Relaxed point defects in SnZnIn2O6 (Ibca)

Each is one defect in a periodic cell, named by the atoms that it adds and removes. Nearby atoms may have rearranged, and its site needn't be the most stable one. Unless it was free, the lattice is the bulk crystal's, which may come from another functional.

In in place of one O atom (In17O47Sn8Zn8, charge +3), loosely relaxed in r2SCAN:
80
Lattice="0 -9.9573 0 0 0 9.9645 -9.9846 0 0" pbc="T T T"
In -4.904 -7.411 0.387
In -0.009 -2.425 0.376
O -6.489 -8.771 1.06
O -1.077 -8.354 1.144
O -8.4 -3.751 1.103
O -3.872 -3.389 1.143
O -1.585 -1.147 1.146
O -3.318 -6.135 1.15
O -6.119 -1.582 1.173
O -8.797 -6.499 1.254
O -1.194 -3.83 1.536
O -3.74 -8.815 1.635
O -6.116 -6.081 1.62
O -8.8 -1.046 1.632
Zn -9.703 -4.837 2.336
Sn -7.375 -7.527 2.37
Sn -2.511 -2.51 2.421
Zn -5.304 0 2.409
Zn -0.276 -9.896 2.493
Sn -2.393 -7.451 2.492
Zn -4.623 -4.972 2.48
Sn -7.489 -2.473 2.464
O -3.933 -1.2 3.22
O -1.06 -6.051 3.322
O -6.203 -3.901 3.325
O -8.784 -8.639 3.369
O -6.074 -8.381 3.744
O -8.876 -3.428 3.729
O -3.742 -6.588 3.797
O -3.405 -3.809 3.787
O -1.215 -1.625 3.775
O -6.619 -1.209 3.841
O -1.52 -8.848 3.883
In -9.367 -6.749 4.475
In -5.038 -2.558 4.565
In -2.747 -0.427 4.739
In -2.435 -5.282 4.943
In -7.45 -9.601 4.95
In -7.502 -4.658 4.951
In -4.944 -7.446 5.301
In -9.965 -2.454 5.288
In -0.887 -8.769 5.985
O -8.813 -8.222 6.049
O -3.23 -8.726 6.131
O -1.134 -6.638 6.107
O -6.564 -6.189 6.087
O -1.547 -3.753 6.119
O -6.135 -3.426 6.126
O -3.869 -1.584 6.097
O -8.403 -1.108 6.172
O -1.124 -0.957 6.52
O -6.105 -8.823 6.561
O -3.841 -6.003 6.561
O -8.8 -3.796 6.581
Sn -7.425 -2.494 7.432
Sn -2.498 -2.443 7.422
Zn -4.649 -9.95 7.455
Sn -7.412 -7.454 7.492
Zn -5.327 -4.918 7.455
Zn -0.256 -4.84 7.534
Sn -2.635 -7.238 7.598
Zn -9.501 -0.259 7.736
O -1.135 -8.723 8.217
O -3.797 -3.813 8.291
O -6.137 -1.104 8.305
O -8.766 -6.083 8.35
O -1.131 -3.269 8.738
O -3.383 -1.113 8.739
O -8.393 -8.808 8.759
O -3.834 -8.329 8.79
O -6.079 -6.547 8.781
O -1.518 -6.049 8.796
O -6.533 -3.783 8.781
O -8.744 -1.668 8.831
In -9.929 -7.417 9.588
In -4.968 -2.457 9.566
In -2.507 -4.573 9.919
In -2.474 -9.6 9.953
In -7.436 -5.268 9.954
In -7.424 -0.344 9.955

In in place of one O atom (In17O47Sn8Zn8, charge +5), loosely relaxed in r2SCAN:
80
Lattice="0 -9.9573 0 0 0 9.9645 -9.9846 0 0" pbc="T T T"
In -7.478 -0.251 0.031
In -2.529 -4.657 0.07
In -5.016 -7.394 0.311
In -0.012 -2.442 0.393
O -1.141 -8.366 1.186
O -8.997 -6.379 1.178
O -8.368 -3.66 1.17
O -3.827 -3.267 1.216
O -6.015 -1.456 1.214
Zn -3.797 -1.176 1.193
O -1.681 -1.218 1.245
O -3.529 -6.168 1.334
O -3.791 -9.065 1.375
O -6.585 -8.636 1.35
O -6.258 -5.974 1.601
O -1.139 -3.936 1.682
O -8.809 -0.999 1.667
Sn -7.674 -7.226 2.4
Zn -4.808 -4.776 2.361
Zn -0.345 -9.95 2.497
Sn -2.582 -7.621 2.506
Zn -9.631 -4.84 2.549
Sn -7.506 -2.372 2.527
Sn -2.325 -2.696 2.724
In -5.332 -9.648 2.767
O -8.614 -8.695 3.44
O -6.181 -3.702 3.377
O -3.785 -1.191 3.356
O -4.515 -7.815 3.544
O -1.476 -6.189 3.465
O -1.508 -8.868 3.806
O -8.544 -6.023 3.828
O -8.831 -3.256 3.842
O -3.507 -3.95 3.852
O -1.138 -1.617 3.915
O -6.541 -0.961 3.916
In -0.064 -7.425 4.657
In -4.988 -2.474 4.714
In -7.528 -4.564 5.012
In -7.651 -9.611 5.127
In -2.433 -5.234 5.098
In -2.447 -0.312 5.101
In -4.977 -7.456 5.511
In -0.021 -2.474 5.461
O -6.614 -6.167 6.06
O -3.365 -8.732 6.187
O -8.919 -8.313 6.227
O -1.11 -6.484 6.236
O -1.615 -3.72 6.209
O -6.175 -3.345 6.198
O -3.861 -1.543 6.241
O -8.483 -1.157 6.207
O -6.217 -8.83 6.511
O -3.824 -6.017 6.508
O -8.836 -3.837 6.646
O -1.208 -1.089 6.734
Zn -5.359 -4.944 7.432
Zn -9.656 -9.951 7.548
Zn -4.7 -9.921 7.497
Sn -7.542 -7.395 7.477
Sn -2.484 -7.386 7.471
Zn -0.339 -4.907 7.548
Sn -7.556 -2.441 7.496
Sn -2.519 -2.467 7.569
O -1.086 -8.73 8.271
O -8.847 -6.035 8.351
O -3.856 -3.885 8.378
O -6.199 -1.072 8.35
O -3.843 -8.297 8.741
O -6.156 -6.508 8.747
O -6.664 -3.794 8.755
O -8.855 -1.512 8.843
O -8.342 -8.671 8.898
O -1.658 -6.139 8.879
O -1.186 -3.375 8.872
O -3.457 -1.172 8.98
In -5.144 -2.589 9.466
In -0.015 -7.381 9.597
In -2.291 -9.529 9.752
In -7.58 -5.222 9.925

In in place of one O atom (In17O47Sn8Zn8, charge -1), loosely relaxed in r2SCAN:
80
Lattice="0 -9.9573 0 0 0 9.9645 -9.9846 0 0" pbc="T T T"
In -7.46 -0.242 0.051
In -4.904 -7.422 0.308
In -0.017 -2.406 0.389
O -6.533 -8.656 1.117
O -1.057 -8.351 1.138
O -8.866 -6.354 1.143
O -3.283 -6.185 1.098
O -8.38 -3.671 1.107
O -3.853 -3.42 1.171
O -6.125 -1.521 1.237
O -1.6 -1.169 1.191
O -3.787 -8.834 1.527
O -6.016 -5.959 1.461
O -1.2 -3.831 1.568
O -8.812 -1.013 1.647
Zn -9.698 -4.853 2.303
Zn -5.244 -9.931 2.439
Sn -2.419 -7.47 2.442
Zn -0.342 -9.886 2.491
Sn -7.299 -7.326 2.521
Zn -4.635 -4.971 2.497
Sn -2.523 -2.528 2.482
Sn -7.515 -2.436 2.516
O -1.06 -6.084 3.285
O -3.918 -1.219 3.302
O -6.227 -3.907 3.357
O -9.05 -8.862 3.667
O -1.842 -8.942 3.651
O -3.793 -6.57 3.733
O -8.909 -3.35 3.742
O -5.887 -8.592 3.807
O -3.411 -3.852 3.827
O -1.25 -1.705 3.856
O -6.656 -1.275 3.934
In -9.277 -6.553 4.527
In -5.043 -2.573 4.591
In -2.406 -5.381 4.931
In -2.691 -0.469 4.924
In -7.4 -9.574 4.98
In -7.522 -4.602 5.04
In -4.895 -7.507 5.312
In -0.446 -8.953 5.436
In -0.003 -2.47 5.373
O -8.533 -7.981 6.013
O -1.111 -6.854 5.96
O -6.389 -6.122 6.091
O -3.403 -8.852 6.157
O -1.525 -3.936 6.168
O -6.155 -3.384 6.189
O -3.903 -1.707 6.165
O -8.389 -1.053 6.222
O -6.09 -8.83 6.647
O -3.71 -6.113 6.562
O -8.802 -3.706 6.704
O -1.197 -1.282 6.728
Sn -2.445 -7.491 7.441
Zn -5.254 -4.973 7.41
Zn -4.639 -9.956 7.495
Sn -7.334 -7.404 7.495
Zn -0.23 -4.875 7.547
Sn -2.524 -2.589 7.477
Sn -7.432 -2.394 7.495
Zn -9.669 -0.177 7.696
O -8.714 -6.034 8.309
O -1.114 -8.855 8.38
O -3.826 -3.908 8.364
O -6.139 -1.051 8.406
O -3.788 -8.352 8.745
O -6.03 -6.478 8.747
O -1.495 -6.139 8.697
O -8.354 -8.724 8.767
O -6.543 -3.709 8.822
O -1.118 -3.389 8.817
O -3.405 -1.208 8.813
O -8.799 -1.542 8.86
In -9.91 -7.407 9.583
In -4.984 -2.456 9.644
In -2.461 -9.626 9.949
In -7.444 -5.223 9.937
In -2.461 -4.668 9.926

In in place of one O atom (In17O47Sn8Zn8, charge +4, atomic moments summing to 0.7 μB), loosely relaxed in r2SCAN:
80
Lattice="0 -9.9573 0 0 0 9.9645 -9.9846 0 0" pbc="T T T"
In -7.473 -0.257 0.031
In -2.529 -4.651 0.06
In -5.011 -7.399 0.317
In -0.013 -2.443 0.394
O -1.142 -8.369 1.184
O -8.963 -6.413 1.207
O -8.377 -3.674 1.17
O -3.827 -3.26 1.215
O -6.023 -1.481 1.202
Zn -3.853 -1.152 1.224
O -1.694 -1.216 1.243
O -6.577 -8.653 1.317
O -3.507 -6.157 1.307
O -3.798 -9.066 1.384
O -6.234 -5.979 1.598
O -1.138 -3.935 1.672
O -8.813 -1.013 1.654
Zn -4.798 -4.784 2.358
Zn -0.338 -9.945 2.505
Sn -2.556 -7.596 2.502
Sn -7.634 -7.251 2.459
Sn -7.504 -2.382 2.521
Zn -9.639 -4.866 2.551
Sn -2.327 -2.688 2.71
In -5.336 -9.568 2.827
O -8.696 -8.729 3.43
O -6.184 -3.725 3.378
O -3.794 -1.179 3.359
O -4.415 -7.73 3.537
O -1.439 -6.163 3.459
O -1.519 -8.86 3.812
O -3.502 -3.944 3.846
O -8.838 -3.264 3.837
O -8.554 -6.028 3.857
O -1.142 -1.612 3.909
O -6.548 -0.992 3.898
In -0.066 -7.434 4.662
In -4.998 -2.474 4.701
In -7.532 -4.569 5.012
In -7.637 -9.593 5.104
In -2.437 -5.239 5.09
In -2.455 -0.308 5.093
In -5 -7.45 5.488
In -0.018 -2.466 5.452
O -6.62 -6.154 6.087
O -3.38 -8.735 6.186
O -8.914 -8.312 6.234
O -1.116 -6.486 6.236
O -1.617 -3.719 6.2
O -6.177 -3.346 6.196
O -3.864 -1.548 6.231
O -8.473 -1.147 6.196
O -6.216 -8.824 6.539
O -3.828 -6.023 6.5
O -8.844 -3.831 6.646
O -1.208 -1.085 6.726
Zn -5.364 -4.952 7.433
Zn -9.652 -9.944 7.541
Zn -4.703 -9.916 7.498
Sn -7.543 -7.398 7.491
Sn -2.49 -7.39 7.469
Zn -0.339 -4.91 7.547
Sn -7.556 -2.439 7.492
Sn -2.522 -2.463 7.559
O -1.091 -8.733 8.28
O -6.198 -1.08 8.343
O -8.847 -6.031 8.367
O -3.857 -3.886 8.37
O -3.839 -8.298 8.745
O -6.151 -6.511 8.753
O -6.672 -3.8 8.757
O -8.859 -1.516 8.835
O -8.354 -8.679 8.897
O -1.648 -6.138 8.872
O -1.187 -3.368 8.864
O -3.462 -1.174 8.967
In -5.145 -2.595 9.465
In -0.006 -7.383 9.615
In -2.302 -9.538 9.76
In -7.566 -5.24 9.949

In in place of one Zn atom (In17O48Sn8Zn7, charge +1), loosely relaxed in r2SCAN:
80
Lattice="0 -9.9573 0 0 0 9.9645 -9.9846 0 0" pbc="T T T"
In -4.973 -7.417 0.327
In -0.004 -2.493 0.362
O -6.577 -8.774 1.131
O -8.403 -3.805 1.148
O -1.144 -8.358 1.169
O -8.848 -6.565 1.171
O -3.404 -6.145 1.161
O -3.845 -3.365 1.18
O -6.138 -1.587 1.188
O -1.583 -1.177 1.163
O -3.806 -8.824 1.591
O -6.161 -6.101 1.615
O -1.162 -3.874 1.614
O -8.802 -1.119 1.623
Sn -7.512 -7.436 2.478
Sn -2.468 -7.446 2.482
Zn -9.66 -4.98 2.488
Zn -4.662 -4.98 2.488
Sn -7.514 -2.524 2.492
Sn -2.468 -2.516 2.491
In -5.329 -0.003 2.486
Zn -0.329 -0.001 2.487
O -8.801 -8.84 3.347
O -1.161 -6.09 3.361
O -6.163 -3.86 3.36
O -3.805 -1.136 3.383
O -1.584 -8.784 3.811
O -6.139 -8.375 3.784
O -3.845 -6.599 3.793
O -8.404 -6.158 3.825
O -3.403 -3.816 3.816
O -8.847 -3.394 3.803
O -1.145 -1.601 3.803
O -6.578 -1.189 3.84
In -0.004 -7.471 4.613
In -4.973 -2.544 4.647
In -7.519 -9.618 5.006
In -2.497 -5.326 4.984
In -7.498 -4.65 4.99
In -2.461 -0.335 5.009
In -4.987 -7.463 5.361
In -0.006 -2.501 5.357
O -3.409 -8.783 6.136
O -6.58 -6.17 6.122
O -1.591 -3.804 6.135
O -8.402 -1.188 6.138
O -8.852 -8.365 6.164
O -1.147 -6.577 6.159
O -6.142 -3.399 6.174
O -3.842 -1.597 6.16
O -6.167 -8.845 6.59
O -3.827 -6.093 6.601
O -8.818 -3.865 6.605
O -1.165 -1.124 6.615
Sn -7.495 -7.466 7.464
Sn -2.497 -7.464 7.465
Zn -5.326 -4.98 7.468
Zn -0.334 -4.98 7.469
Sn -7.494 -2.496 7.475
Sn -2.496 -2.497 7.472
Zn -9.66 -0.002 7.471
Zn -4.667 -0.002 7.47
O -1.166 -8.838 8.327
O -8.817 -6.093 8.332
O -3.827 -3.868 8.335
O -6.165 -1.119 8.347
O -8.402 -8.773 8.802
O -3.842 -8.363 8.778
O -6.142 -6.562 8.764
O -1.591 -6.157 8.802
O -6.58 -3.794 8.814
O -1.149 -3.385 8.78
O -8.854 -1.6 8.774
O -3.409 -1.18 8.804
In -0.004 -7.459 9.58
In -4.988 -2.5 9.577
In -2.463 -9.627 9.93
In -7.497 -5.312 9.947
In -7.518 -0.346 9.93
In -2.498 -4.638 9.954

In in place of one Sn atom (In17O48Sn7Zn8, charge -1), relaxed in r2SCAN:
80
Lattice="0 -9.9573 0 0 0 9.9645 -9.9846 0 0" pbc="T T T"
In -2.488 -9.613 0.009
In -7.486 -5.322 0.01
In -2.478 -4.644 0.004
In -7.468 -0.334 0.002
In -4.997 -7.46 0.372
In -9.971 -2.482 0.376
O -6.5 -8.821 1.114
O -3.368 -6.166 1.142
O -8.388 -3.772 1.144
O -1.127 -8.371 1.192
O -8.899 -6.489 1.155
O -3.83 -3.387 1.174
O -6.131 -1.632 1.18
O -1.579 -1.18 1.161
O -3.794 -8.841 1.62
O -6.115 -6.037 1.55
O -1.157 -3.859 1.631
O -8.805 -1.105 1.614
Zn -0.315 -9.954 2.505
Zn -5.329 -9.934 2.49
In -7.487 -7.469 2.49
Sn -2.496 -7.47 2.491
Zn -9.647 -5.008 2.492
Zn -4.675 -4.985 2.477
Sn -7.488 -2.493 2.489
Sn -2.495 -2.493 2.491
O -3.833 -1.126 3.35
O -8.859 -8.903 3.432
O -1.197 -6.101 3.363
O -6.17 -3.878 3.368
O -1.623 -8.775 3.84
O -6.079 -8.451 3.827
O -3.865 -6.569 3.79
O -3.41 -3.803 3.822
O -8.843 -3.354 3.8
O -1.159 -1.595 3.807
O -6.586 -1.213 3.834
O -8.475 -6.121 3.868
In -9.979 -7.48 4.61
In -5.003 -2.503 4.606
In -7.487 -9.621 4.972
In -2.502 -5.328 4.972
In -7.507 -4.651 4.978
In -2.514 -0.34 4.977
In -4.997 -7.488 5.341
In -9.981 -2.48 5.351
O -6.575 -6.169 6.122
O -1.588 -3.806 6.135
O -8.394 -1.176 6.147
O -3.411 -8.793 6.156
O -8.844 -8.37 6.191
O -1.152 -6.584 6.159
O -6.144 -3.394 6.163
O -3.848 -1.611 6.158
O -6.164 -8.849 6.633
O -3.826 -6.105 6.599
O -8.824 -3.852 6.608
O -1.172 -1.117 6.606
Zn -4.664 -9.953 7.484
Zn -9.648 -9.949 7.476
Sn -7.488 -7.47 7.473
Sn -2.495 -7.471 7.472
Zn -5.328 -4.992 7.469
Zn -0.326 -4.986 7.462
Sn -7.487 -2.492 7.473
Sn -2.496 -2.492 7.472
O -1.164 -8.837 8.347
O -8.811 -6.092 8.314
O -3.818 -3.868 8.338
O -6.149 -1.132 8.337
O -8.4 -8.772 8.825
O -3.838 -8.356 8.788
O -6.131 -6.572 8.755
O -1.58 -6.149 8.79
O -6.581 -3.808 8.798
O -1.143 -3.373 8.788
O -8.832 -1.589 8.782
O -3.402 -1.178 8.81
In -9.979 -7.453 9.605
In -4.993 -2.506 9.594
